Relaxed structures from a DFT study of C on Se's site in free-standing monolayer 1T-SnSe2

They can include metastable forms and reference structures, such as a clean host or a free molecule. Learned potentials proposed many of the starting structures, and made any amorphous part.

A slab (CSe71Sn36, charge +2), relaxed in HSE06:
108
Lattice="22.9362 0 0 -11.4681 19.8634 0 0 0 19" pbc="T T F"
Se 0.275 4.642 7.614
Se 19.151 4.429 7.746
Se 4.078 4.529 7.816
Se 20.631 0.89 7.869
Se 15.322 4.386 7.935
Se -1.886 7.811 7.908
Se 2.022 7.84 7.925
Se 17.203 7.765 7.946
Se 17.08 0.974 7.971
Se 7.747 4.417 8.049
Se 9.624 7.733 8.041
Se 13.415 7.725 8.017
Se 5.84 7.788 7.991
Se 7.532 17.394 8.007
Se 5.672 1.11 8.132
Se 9.519 1.096 8.13
Se 13.318 1.067 8.081
Se 11.523 4.396 8.059
Se 3.842 11.05 8.063
Se 7.683 11.042 8.066
Se 11.5 11.045 8.073
Se -3.84 11.098 8.058
Se 0 11.077 8.055
Se 15.287 11.088 8.071
Se 1.874 14.331 8.115
Se 5.683 14.254 8.088
Se 9.573 14.323 8.094
Se -1.956 14.379 8.133
Se 13.35 14.428 8.147
Se -0.058 17.649 8.138
Se 3.755 17.579 8.088
Se 1.657 1.198 8.248
Se -5.785 14.422 8.154
Se -3.892 17.682 8.173
Se -7.746 17.752 8.225
Se 11.413 17.832 8.232
Sn -1.649 3.77 8.998
Sn 2.227 3.506 9.226
Sn 17.246 3.239 9.357
Sn -3.804 6.684 9.422
Sn 0.094 6.797 9.398
Sn 15.338 6.595 9.518
Sn 3.933 6.706 9.486
Sn 7.44 19.541 9.482
C 21.189 1.711 9.573
Sn 5.864 3.332 9.607
Sn 13.431 3.283 9.604
Sn 7.727 6.64 9.594
Sn 11.529 6.614 9.604
Sn 5.775 9.945 9.624
Sn 9.602 9.926 9.63
Sn 13.414 9.921 9.615
Sn -5.734 9.967 9.592
Sn -1.915 9.994 9.584
Sn 1.942 9.99 9.603
Sn 3.736 19.803 9.626
Sn 7.615 0.017 9.72
Sn 9.628 3.313 9.66
Sn 3.796 13.208 9.676
Sn 7.636 13.197 9.661
Sn 11.484 13.221 9.673
Sn -3.857 13.284 9.688
Sn -0.03 13.261 9.675
Sn 15.264 13.283 9.689
Sn 5.641 16.416 9.654
Sn 1.854 16.527 9.685
Sn 9.512 16.457 9.672
Sn -1.958 16.567 9.723
Sn -0.043 19.853 9.694
Sn 3.761 0.066 9.777
Sn -5.785 16.602 9.763
Sn 13.303 16.608 9.771
Sn 22.716 0.015 9.929
Se 19.68 1.878 10.827
Se 1.879 5.448 10.932
Se -1.767 5.483 10.904
Se 17.386 5.378 10.977
Se 15.457 2.204 11.109
Se 3.792 2.378 11.121
Se 13.49 5.493 11.136
Se 5.744 5.552 11.109
Se -3.785 8.774 11.099
Se 0.027 8.816 11.111
Se 3.826 8.783 11.148
Se 15.367 8.756 11.139
Se 11.54 2.218 11.227
Se 7.677 2.252 11.242
Se 9.614 5.531 11.188
Se 7.68 8.813 11.179
Se 11.527 8.803 11.182
Se -5.743 12.131 11.223
Se -1.929 12.125 11.22
Se 1.892 12.114 11.231
Se 5.723 12.084 11.229
Se 9.569 12.109 11.218
Se 13.4 12.104 11.226
Se 7.586 15.365 11.23
Se 5.651 18.68 11.186
Se 1.88 18.751 11.246
Se -0.037 15.441 11.269
Se 3.767 15.398 11.255
Se 11.427 15.417 11.27
Se -7.705 15.501 11.302
Se -3.862 15.466 11.292
Se 9.334 18.573 11.254
Se -5.788 18.83 11.315
Se -1.945 18.779 11.283
Se -9.66 18.927 11.386

A slab (CSe71Sn36, charge +1, net moment 1 μB), relaxed in HSE06:
108
Lattice="22.9362 0 0 -11.4681 19.8634 0 0 0 19" pbc="T T F"
Se -0.678 2.58 7.401
Se 0.291 4.707 7.433
Se 2.134 0.97 7.717
Se 3.97 4.43 7.889
Se 5.885 1.103 7.988
Se 1.892 7.695 8
Se 5.771 7.735 8.027
Se -7.621 17.612 8.021
Se 11.389 17.785 7.976
Se 7.725 4.427 8.069
Se 9.596 7.731 8.112
Se -0.024 11.019 8.148
Se 3.804 11.041 8.086
Se 7.665 11.064 8.091
Se 11.473 11.051 8.108
Se -5.723 14.314 8.135
Se 5.712 14.361 8.148
Se 9.535 14.379 8.085
Se 13.363 14.376 8.07
Se -3.786 17.642 8.124
Se 9.637 1.094 8.153
Se 11.538 4.415 8.19
Se -1.98 7.678 8.204
Se 13.412 7.701 8.189
Se -3.841 11.012 8.193
Se 15.307 11.034 8.159
Se -1.914 14.328 8.175
Se 1.899 14.344 8.177
Se 0.011 17.664 8.207
Se 13.447 1.102 8.271
Se 15.34 4.391 8.296
Se 17.221 7.674 8.251
Se 3.839 17.701 8.291
Se 7.547 17.766 8.264
Se 17.324 1.085 8.428
Se 19.23 4.318 8.409
Sn 1.914 3.251 9.197
C -0.308 2.268 9.301
Sn 0.178 0.08 9.434
Sn 3.917 0.031 9.461
Sn 5.766 3.317 9.55
Sn 3.847 6.583 9.51
Sn 7.66 6.626 9.633
Sn 0.016 6.686 9.638
Sn 1.919 9.93 9.648
Sn 5.742 9.917 9.631
Sn 11.458 13.271 9.635
Sn -9.551 16.597 9.578
Sn 9.54 16.592 9.635
Sn 7.68 0.004 9.661
Sn 9.569 3.322 9.71
Sn 11.468 6.636 9.73
Sn 9.56 9.943 9.663
Sn 13.371 9.953 9.713
Sn -3.832 13.242 9.739
Sn -0.009 13.229 9.733
Sn 3.805 13.209 9.703
Sn 7.645 13.241 9.673
Sn -7.657 13.267 9.686
Sn -1.917 16.543 9.735
Sn -5.726 16.552 9.664
Sn 13.366 3.32 9.824
Sn 15.275 6.636 9.813
Sn -1.923 9.942 9.758
Sn 17.188 9.945 9.77
Sn 1.882 16.528 9.796
Sn 5.685 16.469 9.795
Sn -0.01 19.858 9.782
Sn 19.091 6.633 9.86
Sn 3.751 19.844 9.915
Sn 17.156 3.325 9.961
Sn 7.407 19.702 10.126
Sn 20.9 3.321 10.152
Se 3.678 2.239 10.979
Se 1.851 5.329 10.96
Se 5.697 5.503 11.138
Se 3.79 8.735 11.149
Se -9.59 18.919 11.09
Se 9.678 18.982 11.132
Se 7.58 2.215 11.21
Se 7.642 8.82 11.208
Se 5.734 12.118 11.231
Se 9.565 12.175 11.222
Se 13.355 12.211 11.239
Se -7.698 15.518 11.211
Se 11.483 15.549 11.165
Se -5.788 18.818 11.164
Se 11.441 2.205 11.34
Se 9.533 5.543 11.26
Se 0.045 8.782 11.253
Se 11.446 8.854 11.269
Se 15.285 8.859 11.331
Se -1.914 12.143 11.312
Se 1.908 12.088 11.263
Se -5.759 12.17 11.298
Se -0.039 15.412 11.325
Se 3.805 15.37 11.34
Se -3.846 15.459 11.282
Se 7.664 15.454 11.274
Se -1.955 18.759 11.297
Se -1.769 5.537 11.41
Se 13.366 5.539 11.357
Se -3.814 8.83 11.366
Se 1.844 18.739 11.407
Se 15.24 2.176 11.469
Se 17.209 5.561 11.451
Se 19.14 2.133 11.599
Se 5.594 18.636 11.566

A slab (CSe71Sn36, charge +1, net moment 1 μB), relaxed in HSE06:
108
Lattice="22.9362 0 0 -11.4681 19.8634 0 0 0 19" pbc="T T F"
Se 20.628 0.876 7.679
Se 4.059 4.551 7.867
Se 1.992 1.13 8.026
Se 0.061 4.473 8.024
Se 5.807 1.117 8.073
Se 17.046 1.066 8.105
Se 7.742 4.443 8.088
Se 11.502 4.419 8.145
Se 15.294 4.404 8.13
Se 19.135 4.37 8.07
Se -1.909 7.71 8.128
Se 13.401 7.732 8.135
Se 17.213 7.715 8.124
Se 1.96 7.781 8.074
Se 5.807 7.795 8.088
Se 9.605 7.753 8.125
Se 15.303 11.043 8.146
Se 7.666 11.063 8.146
Se 11.485 11.05 8.135
Se 9.549 14.354 8.13
Se 13.376 14.36 8.124
Se 7.534 17.54 8.105
Se -7.658 17.668 8.128
Se 11.441 17.698 8.07
Se 9.569 1.104 8.156
Se 13.324 1.085 8.166
Se -3.819 11.029 8.168
Se -0.008 11.027 8.165
Se 3.828 11.045 8.157
Se -1.928 14.336 8.188
Se 1.882 14.324 8.189
Se 5.69 14.308 8.167
Se -5.739 14.353 8.168
Se -0.033 17.642 8.189
Se 3.755 17.617 8.173
Se -3.834 17.653 8.164
C 21.776 1.537 8.967
Sn 2.184 3.469 9.219
Sn 3.87 0.055 9.613
Sn 5.834 3.34 9.601
Sn 20.948 3.405 9.642
Sn 0.069 6.635 9.611
Sn 3.899 6.693 9.601
Sn 11.51 19.749 9.644
Sn 7.506 19.783 9.621
Sn 7.661 0.012 9.704
Sn 9.593 3.321 9.708
Sn 13.373 3.3 9.722
Sn 17.153 3.257 9.678
Sn 11.498 6.633 9.704
Sn 15.302 6.614 9.692
Sn 19.114 6.607 9.664
Sn 7.701 6.653 9.666
Sn -5.728 9.926 9.71
Sn -1.903 9.92 9.722
Sn 1.929 9.939 9.705
Sn 13.394 9.94 9.701
Sn 5.762 9.958 9.709
Sn 9.582 9.952 9.705
Sn -3.831 13.238 9.743
Sn 3.805 13.224 9.747
Sn 7.633 13.242 9.722
Sn -7.648 13.251 9.71
Sn 11.467 13.256 9.692
Sn -1.931 16.546 9.75
Sn 5.672 16.503 9.727
Sn 9.486 16.538 9.677
Sn -5.74 16.566 9.722
Sn 13.367 16.561 9.664
Sn 3.748 19.835 9.726
Sn -0.025 19.858 9.746
Sn -0.016 13.229 9.75
Sn 1.872 16.53 9.752
Se 3.771 2.315 11.073
Se 1.977 5.416 11.073
Se 19.09 2.147 11.165
Se 7.631 2.239 11.249
Se -1.796 5.44 11.24
Se 5.755 5.53 11.17
Se 17.246 5.48 11.227
Se 0.028 8.77 11.247
Se 3.843 8.799 11.25
Se 11.457 15.507 11.227
Se -5.77 18.813 11.248
Se 9.492 18.769 11.165
Se -9.567 18.9 11.241
Se 11.456 2.217 11.3
Se 15.267 2.202 11.283
Se 9.576 5.536 11.258
Se 13.405 5.521 11.27
Se -3.799 8.773 11.265
Se 7.671 8.835 11.258
Se 11.492 8.842 11.267
Se 15.311 8.819 11.263
Se -5.742 12.134 11.287
Se -1.92 12.111 11.305
Se 1.901 12.107 11.305
Se 5.736 12.123 11.3
Se 9.573 12.159 11.27
Se 13.381 12.161 11.263
Se -0.029 15.433 11.321
Se 3.793 15.426 11.317
Se 7.63 15.431 11.284
Se -7.682 15.499 11.265
Se -3.851 15.456 11.305
Se 1.876 18.746 11.317
Se 5.7 18.741 11.269
Se -1.944 18.767 11.305

A slab (CSe71Sn36, net moment 2 μB), relaxed in HSE06:
108
Lattice="22.9362 0 0 -11.4681 19.8634 0 0 0 19" pbc="T T F"
Se 0 4.537 7.795
Se 1.972 1.04 7.916
Se 20.967 1.04 7.907
Se 5.747 1.094 8.043
Se 17.185 1.095 8.034
Se 3.816 4.409 7.98
Se 15.297 4.411 8.049
Se 19.117 4.411 7.971
Se 5.74 7.726 8.035
Se 17.196 7.727 8.034
Se -1.94 7.77 7.977
Se 1.94 7.769 7.978
Se 0 11.056 8.033
Se 3.834 11.052 8.049
Se 9.558 1.104 8.071
Se 13.376 1.105 8.069
Se 7.637 4.41 8.053
Se 11.467 4.412 8.069
Se 9.558 7.724 8.063
Se 13.378 7.724 8.062
Se 7.649 11.039 8.065
Se 11.468 11.038 8.072
Se 15.288 11.04 8.066
Se -3.834 11.052 8.051
Se -5.74 14.353 8.072
Se -1.915 14.354 8.064
Se 1.914 14.354 8.062
Se 5.74 14.352 8.069
Se 9.564 14.356 8.078
Se 13.373 14.357 8.08
Se -7.651 17.647 8.064
Se 7.651 17.645 8.057
Se -3.824 17.657 8.068
Se -0.001 17.662 8.07
Se 3.822 17.656 8.064
Se 11.468 17.689 8.089
Sn -1.813 3.293 9.394
Sn 1.813 3.299 9.412
Sn -0.001 6.637 9.464
Sn -0.004 0.019 9.637
Sn 3.814 0.013 9.597
Sn 7.641 0.004 9.63
Sn 11.468 0.004 9.636
Sn 15.294 0.004 9.624
Sn 19.119 0.013 9.582
Sn 5.697 3.304 9.593
Sn 9.546 3.312 9.628
Sn 13.39 3.312 9.626
Sn 17.239 3.304 9.585
Sn -3.803 6.602 9.554
Sn 3.803 6.603 9.557
Sn 7.635 6.615 9.611
Sn 11.468 6.619 9.626
Sn 15.301 6.615 9.608
Sn -5.728 9.923 9.614
Sn -1.912 9.938 9.587
Sn 1.911 9.938 9.586
Sn 5.728 9.924 9.613
Sn 9.555 9.929 9.627
Sn 13.381 9.929 9.627
Sn -7.646 13.243 9.634
Sn -3.825 13.246 9.627
Sn 0 13.246 9.616
Sn 3.825 13.246 9.625
Sn 7.646 13.243 9.632
Sn 11.468 13.245 9.639
Sn -9.557 16.565 9.648
Sn -5.736 16.56 9.635
Sn -1.913 16.557 9.631
Sn 1.912 16.557 9.629
Sn 5.735 16.56 9.629
Sn 9.558 16.564 9.645
C 0.014 2.125 10.195
Se -1.838 5.441 11.039
Se 1.839 5.452 11.045
Se 3.719 2.228 11.098
Se 19.224 2.227 11.086
Se 5.696 5.511 11.148
Se 17.241 5.508 11.143
Se -3.799 8.79 11.148
Se -0.001 8.794 11.11
Se 3.799 8.794 11.148
Se 7.611 2.218 11.179
Se 11.47 2.213 11.192
Se 15.329 2.218 11.174
Se 9.546 5.518 11.184
Se 13.392 5.517 11.183
Se 7.634 8.819 11.179
Se 11.468 8.824 11.19
Se 15.302 8.818 11.178
Se -5.727 12.125 11.187
Se -1.909 12.129 11.173
Se 1.909 12.129 11.172
Se 5.727 12.127 11.186
Se 9.554 12.136 11.195
Se 13.382 12.135 11.195
Se 0 15.449 11.188
Se -7.644 15.451 11.199
Se -3.823 15.451 11.193
Se 3.824 15.452 11.19
Se 7.644 15.453 11.196
Se 11.467 15.456 11.205
Se -9.548 18.791 11.184
Se -5.747 18.774 11.181
Se -1.915 18.765 11.194
Se 1.916 18.765 11.192
Se 5.749 18.776 11.173
Se 9.543 18.794 11.179

A slab (CSe71Sn36), relaxed in HSE06:
108
Lattice="22.9362 0 0 -11.4681 19.8634 0 0 0 19" pbc="T T F"
Se 20.61 0.866 7.692
Se 4.06 4.552 7.873
Se 2.011 1.128 7.991
Se 0.069 4.489 7.993
Se 5.83 1.123 8.065
Se 16.99 1.083 8.074
Se 7.739 4.442 8.102
Se 15.284 4.402 8.132
Se 19.136 4.359 8.071
Se -1.922 7.722 8.106
Se 9.601 7.75 8.141
Se 13.394 7.73 8.144
Se 17.215 7.709 8.122
Se 1.975 7.799 8.068
Se 5.804 7.792 8.103
Se 11.48 11.045 8.142
Se 15.298 11.038 8.142
Se 9.542 14.346 8.128
Se 13.373 14.364 8.118
Se 7.521 17.484 8.072
Se -7.653 17.649 8.101
Se 11.431 17.704 8.067
Se 9.564 1.104 8.159
Se 13.304 1.081 8.163
Se 11.494 4.418 8.156
Se -3.824 11.028 8.156
Se -0.009 11.028 8.157
Se 3.826 11.041 8.161
Se 7.66 11.055 8.155
Se -5.74 14.348 8.153
Se -1.931 14.333 8.178
Se 1.876 14.32 8.184
Se 5.676 14.292 8.162
Se -0.04 17.639 8.183
Se 3.746 17.613 8.158
Se -3.833 17.652 8.153
C 21.934 1.629 8.739
Sn 2.162 3.456 9.196
Sn 3.852 0.061 9.579
Sn 5.819 3.334 9.607
Sn 20.968 3.348 9.631
Sn 0.068 6.616 9.583
Sn 3.886 6.683 9.608
Sn 7.525 19.794 9.593
Sn 11.472 19.795 9.628
Sn 7.652 0.013 9.698
Sn 17.163 3.241 9.662
Sn 9.586 3.318 9.719
Sn 13.374 3.297 9.723
Sn 7.694 6.649 9.682
Sn 11.497 6.63 9.716
Sn 15.308 6.604 9.694
Sn 19.128 6.581 9.657
Sn -1.908 9.906 9.703
Sn 1.926 9.931 9.701
Sn 13.391 9.939 9.703
Sn 17.208 9.915 9.701
Sn 5.755 9.954 9.72
Sn 9.579 9.953 9.715
Sn -3.839 13.233 9.728
Sn -0.021 13.224 9.74
Sn 3.805 13.22 9.745
Sn 7.631 13.244 9.721
Sn 11.461 13.266 9.69
Sn 15.279 13.255 9.698
Sn -1.937 16.544 9.738
Sn 1.871 16.53 9.739
Sn 5.679 16.503 9.704
Sn -5.755 16.569 9.699
Sn 9.477 16.554 9.657
Sn 13.352 16.585 9.652
Sn 3.751 19.841 9.705
Sn -0.029 19.859 9.744
Se 3.762 2.321 11.065
Se 1.98 5.407 11.067
Se 19.082 2.168 11.174
Se -1.813 5.441 11.212
Se 5.751 5.527 11.179
Se 17.24 5.472 11.22
Se 0.023 8.759 11.227
Se -7.687 15.497 11.246
Se 11.448 15.506 11.215
Se 5.712 18.747 11.233
Se -5.783 18.814 11.223
Se 9.507 18.751 11.172
Se -9.574 18.882 11.207
Se 7.626 2.236 11.254
Se 11.451 2.217 11.305
Se 15.26 2.197 11.276
Se 9.575 5.535 11.27
Se 13.399 5.519 11.275
Se -3.803 8.77 11.25
Se 3.839 8.797 11.256
Se 7.67 8.836 11.269
Se 11.49 8.842 11.275
Se 15.307 8.818 11.26
Se -5.749 12.131 11.273
Se -1.925 12.104 11.289
Se 1.896 12.106 11.299
Se 5.735 12.12 11.304
Se 9.568 12.156 11.272
Se 13.378 12.159 11.257
Se -0.034 15.43 11.308
Se 3.793 15.432 11.303
Se 7.623 15.428 11.274
Se -3.861 15.456 11.286
Se 1.881 18.742 11.304
Se -1.948 18.764 11.297

A slab (CSe71Sn36, charge +1, net moment 1 μB), relaxed in HSE06:
108
Lattice="22.9362 0 0 -11.4681 19.8634 0 0 0 19" pbc="T T F"
Se 0.28 4.642 7.642
Se 4.082 4.538 7.839
Se 19.176 4.496 7.772
Se 20.646 0.889 7.863
Se 17.044 0.926 8.007
Se 15.302 4.389 8.047
Se -1.89 7.807 7.957
Se 2.012 7.846 7.971
Se 5.836 7.791 8.041
Se 17.178 7.775 7.996
Se 7.524 17.394 8.032
Se 5.683 1.117 8.13
Se 13.301 1.075 8.133
Se 7.742 4.426 8.088
Se 11.52 4.4 8.128
Se 9.619 7.735 8.102
Se 13.411 7.714 8.092
Se 7.677 11.043 8.119
Se 11.491 11.039 8.12
Se -3.85 11.097 8.084
Se 0.001 11.078 8.097
Se 3.837 11.054 8.115
Se 15.283 11.084 8.102
Se 5.675 14.26 8.135
Se 9.567 14.314 8.124
Se 3.74 17.581 8.141
Se 9.518 1.097 8.158
Se 1.709 1.177 8.206
Se 1.87 14.325 8.158
Se -5.783 14.41 8.16
Se -1.954 14.375 8.154
Se 13.346 14.412 8.155
Se -7.74 17.737 8.205
Se -3.887 17.679 8.178
Se -0.068 17.652 8.168
Se 11.426 17.802 8.212
Sn -1.665 3.779 9.014
Sn 2.213 3.5 9.22
Sn 17.249 3.228 9.503
Sn -3.83 6.668 9.464
Sn 3.921 6.705 9.527
Sn 0.084 6.796 9.45
Sn 7.424 19.565 9.477
C 21.226 1.709 9.563
Sn 5.849 3.333 9.625
Sn 7.72 6.641 9.645
Sn 15.338 6.59 9.612
Sn -5.741 9.957 9.625
Sn -1.924 9.985 9.617
Sn 7.613 0.017 9.727
Sn 3.759 0.065 9.744
Sn 9.615 3.314 9.705
Sn 13.423 3.283 9.686
Sn 11.526 6.613 9.678
Sn 5.768 9.948 9.677
Sn 9.597 9.928 9.685
Sn 13.409 9.921 9.667
Sn 1.935 9.99 9.651
Sn 3.792 13.217 9.725
Sn 7.632 13.207 9.705
Sn 11.479 13.226 9.702
Sn -3.861 13.278 9.7
Sn -0.036 13.259 9.709
Sn 15.261 13.276 9.701
Sn 5.637 16.434 9.697
Sn 1.849 16.531 9.726
Sn 9.51 16.471 9.683
Sn -1.962 16.568 9.738
Sn 3.73 19.816 9.681
Sn -0.045 19.858 9.73
Sn -5.789 16.599 9.754
Sn 13.305 16.602 9.759
Sn 22.734 0.003 9.891
Se 19.746 1.855 10.847
Se -1.758 5.466 10.944
Se 1.887 5.451 10.956
Se 3.769 2.369 11.117
Se 5.734 5.545 11.145
Se 17.347 5.514 11.097
Se -3.787 8.779 11.133
Se 15.337 2.167 11.219
Se 9.59 5.535 11.244
Se 13.46 5.503 11.223
Se 0.031 8.817 11.159
Se 3.821 8.784 11.193
Se 7.67 8.817 11.231
Se 11.507 8.816 11.242
Se 15.349 8.788 11.194
Se -5.747 12.137 11.242
Se -1.938 12.132 11.246
Se 9.338 18.589 11.249
Se 5.664 18.685 11.223
Se 7.644 2.246 11.266
Se 11.499 2.214 11.279
Se 1.884 12.117 11.274
Se 5.718 12.093 11.276
Se 9.567 12.119 11.259
Se 13.391 12.124 11.257
Se -0.051 15.439 11.297
Se 3.77 15.399 11.301
Se 7.589 15.378 11.26
Se 11.434 15.425 11.278
Se -7.707 15.501 11.298
Se -3.871 15.467 11.296
Se 1.863 18.744 11.288
Se -5.799 18.832 11.302
Se -1.961 18.775 11.302
Se -9.642 18.91 11.358

A slab (CSe71Sn36, charge -1, net moment 1 μB), relaxed in HSE06:
108
Lattice="22.9362 0 0 -11.4681 19.8634 0 0 0 19" pbc="T T F"
Se 2.018 1.042 7.824
Se 20.917 1.042 7.825
Se -0.001 4.538 7.824
Se 5.775 1.104 7.994
Se 9.566 1.106 8.039
Se 13.371 1.106 8.04
Se 17.161 1.104 7.995
Se 3.796 4.399 8.006
Se 7.639 4.416 8.039
Se 15.297 4.416 8.04
Se 19.14 4.399 8.007
Se 5.732 7.72 8.039
Se 17.204 7.72 8.039
Se -1.932 7.761 7.994
Se 1.932 7.761 7.994
Se -3.829 11.043 8.039
Se 0 11.047 8.026
Se 3.829 11.043 8.04
Se -5.732 14.338 8.039
Se -1.913 14.345 8.038
Se 1.913 14.346 8.038
Se 5.732 14.338 8.041
Se 9.561 14.351 8.041
Se 13.375 14.351 8.04
Se -7.625 17.621 7.994
Se 7.625 17.621 7.996
Se -3.813 17.651 8.025
Se 0 17.658 8.038
Se 3.813 17.651 8.027
Se 11.468 17.688 8.007
Se 11.468 4.416 8.052
Se 9.557 7.725 8.054
Se 13.38 7.725 8.055
Se 7.646 11.036 8.053
Se 11.468 11.036 8.055
Se 15.29 11.036 8.053
Sn 3.801 0.013 9.498
Sn 19.136 0.014 9.499
Sn 0 0.142 9.474
Sn -1.789 3.241 9.475
Sn 1.789 3.241 9.472
Sn 0 6.597 9.498
Sn 7.636 0.004 9.586
Sn 11.468 0.005 9.603
Sn 15.3 0.004 9.587
Sn 5.686 3.299 9.574
Sn 9.543 3.31 9.604
Sn 13.393 3.31 9.605
Sn 17.25 3.3 9.575
Sn -3.789 6.586 9.575
Sn 3.789 6.586 9.575
Sn 7.63 6.612 9.602
Sn 11.468 6.62 9.612
Sn 15.307 6.613 9.603
Sn -5.726 9.921 9.605
Sn -1.91 9.923 9.586
Sn 1.91 9.923 9.586
Sn 5.726 9.921 9.605
Sn 9.555 9.933 9.613
Sn 13.381 9.933 9.613
Sn -3.826 13.241 9.603
Sn 0 13.239 9.594
Sn 3.826 13.241 9.604
Sn -7.651 13.255 9.605
Sn 7.651 13.255 9.606
Sn 11.468 13.261 9.604
Sn -9.57 16.6 9.576
Sn -5.741 16.56 9.586
Sn -1.915 16.555 9.593
Sn 1.915 16.555 9.594
Sn 5.742 16.56 9.588
Sn 9.57 16.601 9.577
C 0 2.208 10.211
Se 3.762 2.187 11.08
Se 7.622 2.211 11.148
Se 15.314 2.212 11.149
Se 19.174 2.188 11.081
Se -1.863 5.476 11.081
Se 1.863 5.475 11.08
Se 5.711 5.505 11.146
Se 17.225 5.505 11.147
Se -3.814 8.807 11.148
Se 0 8.802 11.116
Se 3.814 8.806 11.148
Se -7.66 15.468 11.149
Se 7.66 15.468 11.15
Se 11.468 15.476 11.148
Se -9.569 18.824 11.081
Se -5.757 18.774 11.116
Se 5.757 18.774 11.117
Se 9.57 18.824 11.081
Se 11.468 2.211 11.165
Se 9.55 5.517 11.168
Se 13.386 5.517 11.168
Se 7.641 8.823 11.168
Se 11.468 8.829 11.176
Se 15.295 8.824 11.168
Se -5.736 12.138 11.165
Se -1.911 12.133 11.155
Se 1.91 12.133 11.155
Se 5.736 12.138 11.166
Se 9.559 12.146 11.169
Se 13.377 12.146 11.169
Se 0 15.45 11.154
Se -3.827 15.453 11.155
Se 3.827 15.453 11.156
Se -1.917 18.762 11.155
Se 1.917 18.763 11.155

A slab (CSe71Sn36, charge -1, net moment 1 μB), relaxed in HSE06:
108
Lattice="22.9362 0 0 -11.4681 19.8634 0 0 0 19" pbc="T T F"
Se 20.603 0.861 7.695
Se 4.07 4.555 7.845
Se 2.015 1.115 7.974
Se 5.832 1.119 8.048
Se 0.061 4.497 7.973
Se 1.973 7.801 8.04
Se 16.997 1.075 8.08
Se 15.28 4.41 8.14
Se 19.139 4.36 8.071
Se 7.741 4.454 8.08
Se -1.919 7.709 8.093
Se 17.213 7.707 8.129
Se 5.818 7.784 8.074
Se 9.612 7.754 8.133
Se 0 11.032 8.136
Se 3.822 11.052 8.137
Se 7.678 11.064 8.142
Se 11.479 11.058 8.146
Se 9.549 14.34 8.129
Se 13.372 14.366 8.125
Se 7.518 17.496 8.075
Se -7.661 17.659 8.095
Se -3.825 17.66 8.143
Se 11.436 17.708 8.068
Se 9.571 1.095 8.15
Se 13.308 1.081 8.164
Se 11.51 4.426 8.154
Se 13.404 7.72 8.151
Se -3.836 11.036 8.151
Se 15.309 11.045 8.15
Se -5.74 14.335 8.152
Se -1.937 14.333 8.166
Se 1.881 14.311 8.165
Se 5.678 14.298 8.152
Se 3.755 17.62 8.152
Se -0.047 17.651 8.172
C 21.939 1.632 8.724
Sn 2.164 3.457 9.166
Sn 3.856 0.064 9.569
Sn 5.824 3.337 9.582
Sn 20.974 3.345 9.623
Sn 0.072 6.618 9.565
Sn 3.891 6.687 9.576
Sn 7.525 19.794 9.601
Sn 11.474 19.802 9.622
Sn 7.654 0.014 9.688
Sn 17.165 3.241 9.67
Sn 9.589 3.32 9.71
Sn 13.375 3.296 9.73
Sn 11.501 6.631 9.719
Sn 15.311 6.604 9.706
Sn 19.132 6.581 9.656
Sn 7.698 6.652 9.661
Sn -5.726 9.916 9.708
Sn -1.906 9.906 9.692
Sn 1.928 9.932 9.676
Sn 13.394 9.94 9.713
Sn 5.758 9.955 9.698
Sn 9.582 9.955 9.711
Sn -3.838 13.233 9.725
Sn -0.022 13.223 9.723
Sn 3.804 13.22 9.727
Sn 7.63 13.245 9.715
Sn -7.655 13.257 9.707
Sn 11.463 13.268 9.697
Sn -1.939 16.543 9.728
Sn 1.867 16.527 9.727
Sn 5.675 16.502 9.699
Sn -5.754 16.569 9.697
Sn 9.478 16.556 9.662
Sn 13.354 16.589 9.654
Sn 3.75 19.838 9.706
Sn -0.029 19.858 9.74
Se 3.771 2.322 11.044
Se 1.985 5.418 11.041
Se 7.615 2.232 11.241
Se 19.093 2.161 11.178
Se -1.799 5.436 11.202
Se 5.752 5.531 11.151
Se 17.245 5.478 11.228
Se 0.037 8.749 11.21
Se 3.83 8.792 11.231
Se 11.453 15.504 11.221
Se 5.71 18.744 11.235
Se -5.786 18.83 11.217
Se 9.507 18.763 11.175
Se -9.573 18.896 11.203
Se 11.456 2.205 11.305
Se 15.258 2.189 11.282
Se 9.568 5.547 11.262
Se 13.4 5.519 11.283
Se -3.805 8.761 11.252
Se 7.675 8.827 11.255
Se 11.479 8.837 11.281
Se 15.32 8.81 11.273
Se -5.744 12.133 11.278
Se -1.926 12.116 11.281
Se 1.898 12.102 11.279
Se 5.727 12.13 11.291
Se 9.566 12.157 11.272
Se 13.376 12.175 11.269
Se -3.85 15.446 11.285
Se -0.045 15.421 11.298
Se 3.794 15.42 11.294
Se 7.613 15.428 11.272
Se -7.697 15.497 11.252
Se 1.874 18.747 11.301
Se -1.95 18.765 11.29
